Relaxed structures from a DFT study of Bi on N's site at the prismatic stacking fault on (11-20) in GaN (P63mc)

They can include metastable forms and reference structures, such as a clean host or a free molecule. Learned potentials proposed many of the starting structures, and made any amorphous part.

A guest at one site (BiGa120N119), relaxed in r2SCAN:
240
Lattice="10.3685 0 0 0 11.0286 0 -2.5921 0 24.0629" pbc="T T T"
Ga 0.07 0.914 0.731
Bi 3.302 0.921 0.731
Ga 5.727 0.914 0.731
N 8.441 0.917 0.731
N 0.644 4.585 0.731
Ga 2.596 4.559 0.731
N 5.799 4.57 0.731
Ga 7.752 4.601 0.731
Ga -0.005 6.425 0.731
N 3.219 6.404 0.731
Ga 5.171 6.414 0.731
N 8.407 6.436 0.731
Ga 2.441 9.692 0.731
N 0.522 10.01 0.731
N 5.972 10.012 0.731
Ga 7.902 10.039 0.731
Ga -0.024 3.731 2.344
Ga 5.191 3.662 2.348
N 8.416 3.729 2.334
N 0.636 7.314 2.342
N 5.814 7.325 2.331
Ga 7.761 7.333 2.336
Ga 5.19 9.175 2.313
N 0.521 1.875 2.409
N 5.972 1.874 2.407
Ga 7.901 1.867 2.386
N 3.227 3.785 2.423
Ga 2.591 7.251 2.376
Ga -0.023 9.146 2.377
N 3.228 9.061 2.389
N 8.417 9.16 2.374
Ga 2.437 2.034 2.695
Ga 5.191 0.933 3.929
N 5.816 4.595 3.943
Ga 7.761 4.603 3.941
Ga -0.018 6.432 3.948
Ga 5.185 6.432 3.94
N 8.403 6.437 3.939
N 0.645 10.101 3.931
Ga 2.598 10.11 3.926
N 5.798 10.108 3.916
Ga 7.751 10.103 3.935
Ga -0.025 0.895 3.987
N 8.416 0.897 3.975
N 0.634 4.603 3.955
Ga 2.586 4.651 4.014
N 3.238 6.445 3.998
N 3.228 0.932 4.077
N 5.815 1.838 5.541
Ga 7.761 1.842 5.542
Ga -0.011 3.673 5.536
Ga 5.179 3.675 5.534
N 8.407 3.678 5.527
N 0.63 7.358 5.531
N 5.818 7.36 5.527
Ga 7.768 7.363 5.527
Ga -0.007 9.193 5.53
N 3.223 9.212 5.541
Ga 5.171 9.196 5.521
N 8.407 9.198 5.528
N 0.635 1.839 5.557
Ga 2.588 1.845 5.64
N 3.224 3.681 5.571
Ga 2.584 7.384 5.552
Ga -0.017 0.91 7.132
Ga 5.178 0.91 7.125
N 8.405 0.93 7.128
N 0.63 4.596 7.121
Ga 2.58 4.624 7.138
N 5.817 4.597 7.119
Ga 7.765 4.613 7.11
Ga -0.012 6.427 7.113
Ga 5.174 6.43 7.11
N 8.408 6.445 7.114
N 3.224 6.454 7.131
N 0.631 10.109 7.119
Ga 2.582 10.13 7.126
N 5.816 10.106 7.112
Ga 7.765 10.125 7.111
N 3.232 0.924 7.192
N 0.642 1.845 8.707
N 5.829 1.844 8.703
Ga 7.769 1.865 8.716
Ga -0.009 3.665 8.713
N 3.236 3.69 8.712
Ga 5.178 3.665 8.712
N 8.418 3.687 8.694
N 0.643 7.355 8.694
Ga 2.585 7.382 8.72
N 5.828 7.356 8.693
Ga 7.769 7.377 8.706
Ga -0.007 9.176 8.71
N 3.236 9.2 8.704
Ga 5.178 9.177 8.707
N 8.419 9.199 8.693
Ga 2.583 1.871 8.751
Ga -0.002 0.938 10.257
Ga 5.186 0.941 10.258
N 3.248 0.983 10.282
N 8.428 0.979 10.258
N 0.652 4.55 10.256
N 5.837 4.549 10.258
Ga 2.592 4.594 10.263
Ga 7.776 4.59 10.251
Ga -0.001 6.457 10.252
N 3.245 6.5 10.265
Ga 5.185 6.457 10.253
N 8.428 6.497 10.255
N 0.653 10.059 10.255
Ga 2.594 10.102 10.26
N 5.835 10.06 10.255
Ga 7.776 10.099 10.251
Ga 2.593 0.935 12.113
Ga 7.776 0.936 12.099
N 0.653 0.977 12.093
N 5.838 0.977 12.099
N 8.428 4.548 12.094
Ga -0.001 4.59 12.097
N 3.245 4.55 12.103
Ga 5.185 4.59 12.101
N 0.652 6.498 12.094
Ga 2.593 6.458 12.106
N 5.837 6.497 12.098
Ga 7.776 6.455 12.099
Ga 0 10.098 12.098
N 3.244 10.055 12.104
Ga 5.184 10.099 12.101
N 8.428 10.057 12.095
Ga -0.009 1.866 13.63
Ga 5.178 1.864 13.642
N 0.643 3.686 13.65
Ga 2.585 3.664 13.645
Ga 7.768 3.663 13.639
Ga -0.008 7.379 13.64
Ga 5.178 7.378 13.646
Ga 2.585 9.175 13.649
Ga 7.769 9.176 13.642
N 3.237 1.843 13.662
N 8.418 1.842 13.652
N 5.827 3.686 13.658
N 3.236 7.355 13.664
N 8.419 7.355 13.657
N 0.643 9.198 13.655
N 5.827 9.199 13.66
N 0.634 0.929 15.208
Ga 2.582 0.912 15.238
N 5.816 0.93 15.23
Ga 7.763 0.911 15.23
Ga -0.012 4.617 15.227
N 3.224 4.596 15.235
Ga 5.173 4.614 15.239
N 8.408 4.596 15.229
N 0.632 6.446 15.227
Ga 2.582 6.427 15.242
N 5.816 6.445 15.236
Ga 7.764 6.427 15.237
Ga -0.011 10.128 15.233
N 3.224 10.109 15.239
Ga 5.173 10.127 15.24
N 8.408 10.109 15.233
N 3.227 1.844 16.814
Ga 5.176 1.848 16.814
N 8.407 1.845 16.805
Ga -0.01 1.852 16.779
N 0.632 3.686 16.801
Ga 2.585 3.679 16.819
N 5.816 3.684 16.82
Ga 7.767 3.68 16.815
Ga -0.008 7.363 16.81
N 3.225 7.356 16.823
Ga 5.176 7.36 16.823
N 8.408 7.356 16.818
N 0.632 9.195 16.81
Ga 2.584 9.191 16.825
N 5.816 9.196 16.82
Ga 7.767 9.191 16.818
N 0.64 0.915 18.334
Ga 2.588 0.919 18.398
N 5.813 0.921 18.397
Ga 7.762 0.92 18.386
N -1.962 4.601 18.402
Ga -0.009 4.611 18.382
N 3.225 4.602 18.407
Ga 5.176 4.601 18.41
N 0.632 6.445 18.395
Ga 2.584 6.439 18.412
N 5.816 6.437 18.411
Ga 7.767 6.437 18.406
N -1.961 10.114 18.405
Ga -0.008 10.117 18.395
N 3.224 10.112 18.415
Ga 5.175 10.113 18.409
Ga -0.004 1.841 19.885
N -1.957 1.84 19.967
N 3.223 1.839 19.986
Ga 5.169 1.839 19.983
N 0.632 3.677 19.956
Ga 2.586 3.676 19.992
N 5.815 3.674 19.999
Ga 7.765 3.675 19.988
N -1.962 7.36 19.994
Ga -0.009 7.38 19.974
N 3.226 7.362 20
Ga 5.176 7.359 19.998
N 0.631 9.208 19.986
Ga 2.579 9.197 20.006
N 5.815 9.194 19.998
Ga 7.769 9.194 19.994
N 0.636 0.93 21.448
N 5.824 0.895 21.55
Ga 7.752 0.896 21.536
Ga -0.006 4.649 21.511
N 0.646 6.443 21.528
Ga 2.599 0.933 21.597
N -1.958 4.603 21.569
N 3.224 4.596 21.582
Ga 5.169 4.601 21.583
Ga 2.593 6.432 21.586
N 5.811 6.435 21.586
Ga 7.759 6.432 21.576
N -1.947 10.102 21.593
Ga 0.006 10.108 21.599
N 3.206 10.109 21.61
Ga 5.159 10.101 21.59
Ga -0.155 2.033 22.83
N -2.071 1.875 23.115
N 3.38 1.874 23.119
Ga 5.309 1.867 23.139
N 0.635 3.784 23.102
Ga -0.002 7.251 23.149
N 0.636 9.06 23.136
Ga 7.754 9.146 23.148
Ga 2.599 3.662 23.177
N 5.824 3.728 23.191
Ga 7.752 3.731 23.18
N -1.957 7.314 23.183
N 3.222 7.325 23.195
Ga 5.169 7.332 23.189
Ga 2.598 9.174 23.212
N 5.825 9.16 23.151

A guest at one site (BiGa120N119), relaxed in r2SCAN:
240
Lattice="10.3685 0 0 0 11.0286 0 -2.5921 0 24.0629" pbc="T T T"
Ga 5.189 0.902 0.723
N 8.415 6.485 0.743
N 5.813 10.081 0.74
Ga 7.76 10.088 0.745
N 3.227 0.788 0.798
Ga -0.024 0.873 0.786
N 8.416 0.887 0.783
N 0.52 4.631 0.818
N 5.972 4.63 0.816
Ga 7.9 4.623 0.795
Ga 5.19 6.418 0.758
Ga -0.025 6.487 0.753
N 3.226 6.54 0.832
Ga 2.59 10.007 0.785
N 0.635 10.07 0.751
Ga 2.436 4.79 1.104
N 0.644 1.829 2.341
Ga 2.597 1.836 2.335
N 5.797 1.836 2.325
Ga 7.751 1.829 2.345
Ga 5.19 3.689 2.338
Ga 5.184 9.188 2.349
N 8.402 9.191 2.349
Ga -0.026 3.652 2.397
N 8.415 3.652 2.385
N 0.633 7.36 2.365
Ga 2.586 7.406 2.424
N 5.816 7.352 2.353
Ga 7.76 7.358 2.351
Ga -0.018 9.188 2.357
N 3.238 9.199 2.407
N 3.228 3.687 2.486
Ga -0.008 0.921 3.939
N 3.222 0.937 3.949
Ga 5.17 0.924 3.929
N 8.406 0.923 3.936
N 5.814 4.595 3.949
Ga -0.012 6.43 3.945
Ga 5.177 6.432 3.943
N 8.406 6.432 3.935
N 0.629 10.115 3.939
N 5.817 10.117 3.935
Ga 7.767 10.117 3.936
N 0.635 4.596 3.965
Ga 2.587 4.598 4.049
Ga 7.76 4.596 3.951
N 3.224 6.435 3.978
Ga 2.583 10.138 3.961
N 0.63 1.841 5.529
Ga 2.584 1.847 5.54
N 5.816 1.838 5.523
Ga 7.767 1.843 5.525
Ga -0.015 3.675 5.546
Ga 5.18 3.675 5.539
N 8.405 3.68 5.538
N 0.63 7.356 5.531
N 5.816 7.357 5.53
Ga 7.767 7.359 5.524
Ga -0.01 9.192 5.527
N 3.223 9.203 5.541
Ga 5.176 9.194 5.524
N 8.407 9.195 5.524
N 3.232 3.674 5.602
Ga 2.583 7.37 5.552
Ga -0.013 0.91 7.109
N 3.223 0.929 7.123
Ga 5.172 0.911 7.107
N 8.407 0.929 7.113
N 0.63 4.597 7.126
N 5.817 4.596 7.122
Ga 7.764 4.614 7.115
Ga -0.013 6.428 7.112
N 3.224 6.448 7.132
Ga 5.173 6.428 7.112
N 8.407 6.446 7.113
N 0.63 10.108 7.113
Ga 2.58 10.129 7.12
N 5.816 10.108 7.112
Ga 7.764 10.126 7.106
Ga 2.579 4.617 7.152
N 0.642 1.84 8.689
N 5.826 1.84 8.689
Ga 2.585 1.863 8.712
Ga 7.768 1.861 8.704
Ga -0.01 3.66 8.71
N 3.237 3.682 8.717
Ga 5.178 3.662 8.711
N 8.418 3.683 8.693
N 0.642 7.358 8.69
Ga 2.584 7.382 8.717
N 5.827 7.357 8.692
Ga 7.768 7.379 8.703
Ga -0.009 9.178 8.704
N 3.235 9.201 8.698
Ga 5.177 9.178 8.705
N 8.418 9.2 8.688
Ga -0.001 0.938 10.246
Ga 5.184 0.938 10.248
N 0.652 4.549 10.248
Ga 7.775 4.588 10.247
Ga -0.001 6.457 10.245
Ga 5.184 6.456 10.25
N 8.427 6.496 10.249
N 0.651 10.059 10.249
Ga 7.776 10.1 10.246
N 3.244 0.979 10.257
N 8.428 0.979 10.25
N 5.836 4.548 10.254
Ga 2.592 4.587 10.262
N 3.244 6.497 10.259
Ga 2.592 10.102 10.253
N 5.836 10.06 10.252
Ga 2.592 0.939 12.099
Ga 7.776 0.938 12.094
N 0.652 0.978 12.088
N 5.836 0.98 12.092
N 3.246 4.55 12.098
N 8.427 4.546 12.087
Ga -0.002 4.587 12.083
Ga 5.184 4.588 12.096
N 0.651 6.497 12.085
Ga 2.592 6.458 12.1
N 5.836 6.496 12.093
Ga 7.775 6.455 12.093
Ga -0.001 10.101 12.091
N 3.244 10.06 12.096
Ga 5.184 10.101 12.096
N 8.427 10.059 12.09
Ga -0.007 1.862 13.632
Ga 5.176 1.862 13.639
N 0.644 3.682 13.628
Ga 2.585 3.662 13.637
N 5.826 3.683 13.65
Ga 7.766 3.66 13.629
Ga -0.009 7.382 13.627
Ga 5.177 7.379 13.64
N 8.418 7.357 13.649
N 0.643 9.201 13.646
Ga 2.585 9.178 13.642
Ga 7.768 9.177 13.637
N 3.234 1.84 13.657
N 8.418 1.84 13.651
N 3.235 7.358 13.656
N 5.826 9.2 13.655
N 0.631 0.928 15.221
Ga 2.58 0.911 15.239
N 5.815 0.929 15.23
Ga 7.764 0.91 15.232
Ga -0.014 4.617 15.192
N 3.226 4.596 15.225
Ga 5.172 4.614 15.228
N 8.406 4.596 15.215
N 0.631 6.448 15.212
Ga 2.581 6.428 15.234
N 5.815 6.446 15.23
Ga 7.763 6.428 15.229
Ga -0.012 10.129 15.224
N 3.224 10.108 15.233
Ga 5.172 10.126 15.237
N 8.407 10.108 15.228
N 0.64 3.674 16.742
Ga -0.008 1.847 16.804
N 3.224 1.838 16.822
Ga 5.175 1.843 16.818
N 8.406 1.841 16.813
Ga 2.588 3.675 16.807
N 5.813 3.68 16.805
Ga 7.762 3.675 16.795
Ga -0.01 7.37 16.791
N 3.224 7.357 16.815
Ga 5.175 7.359 16.819
N 8.406 7.356 16.81
N 0.631 9.203 16.803
Ga 2.584 9.194 16.821
N 5.815 9.195 16.819
Ga 7.766 9.192 16.815
Ga -0.005 4.598 18.294
N 0.63 0.937 18.395
Ga 2.578 0.924 18.415
N 5.814 0.923 18.407
Ga 7.768 0.921 18.403
N -1.958 4.596 18.377
N 3.222 4.595 18.396
Ga 5.168 4.596 18.393
N 0.631 6.434 18.365
Ga 2.585 6.432 18.401
N 5.814 6.432 18.408
Ga 7.764 6.43 18.397
N -1.963 10.115 18.403
Ga -0.01 10.137 18.383
N 3.225 10.117 18.41
Ga 5.175 10.116 18.407
N 0.635 3.687 19.857
Ga 7.751 3.652 19.946
Ga -0.007 7.405 19.92
N 0.645 9.199 19.937
N -1.948 1.829 20.002
Ga 0.005 1.836 20.008
N 3.205 1.836 20.019
Ga 5.159 1.829 19.999
Ga 2.598 3.689 20.006
N 5.823 3.652 19.958
N -1.959 7.359 19.978
N 3.224 7.352 19.991
Ga 5.168 7.358 19.992
Ga 2.592 9.188 19.995
N 5.81 9.191 19.995
Ga 7.758 9.188 19.986
Ga -0.156 4.79 21.239
N 0.635 0.788 21.545
N -2.072 4.631 21.525
N 3.38 4.63 21.528
Ga 5.308 4.623 21.548
N 0.634 6.54 21.512
Ga 2.597 0.902 21.621
N 5.824 0.887 21.56
Ga 7.753 0.873 21.557
Ga 2.598 6.418 21.587
N 5.823 6.485 21.6
Ga 7.751 6.487 21.59
Ga -0.002 10.007 21.558
N -1.957 10.07 21.592
N 3.221 10.081 21.604
Ga 5.168 10.088 21.598
Ga -0.152 1.419 23.203
N -2.071 1.738 23.203
N 3.379 1.74 23.204
Ga 5.309 1.766 23.203
Bi 0.709 3.678 23.203
Ga 3.134 3.67 23.204
N 5.848 3.673 23.203
Ga 7.846 3.67 23.203
N -1.949 7.341 23.203
Ga 0.004 7.315 23.203
N 3.206 7.326 23.204
Ga 5.159 7.357 23.203
N 0.626 9.16 23.203
Ga 2.578 9.17 23.203
N 5.814 9.192 23.203
Ga 7.771 9.181 23.203
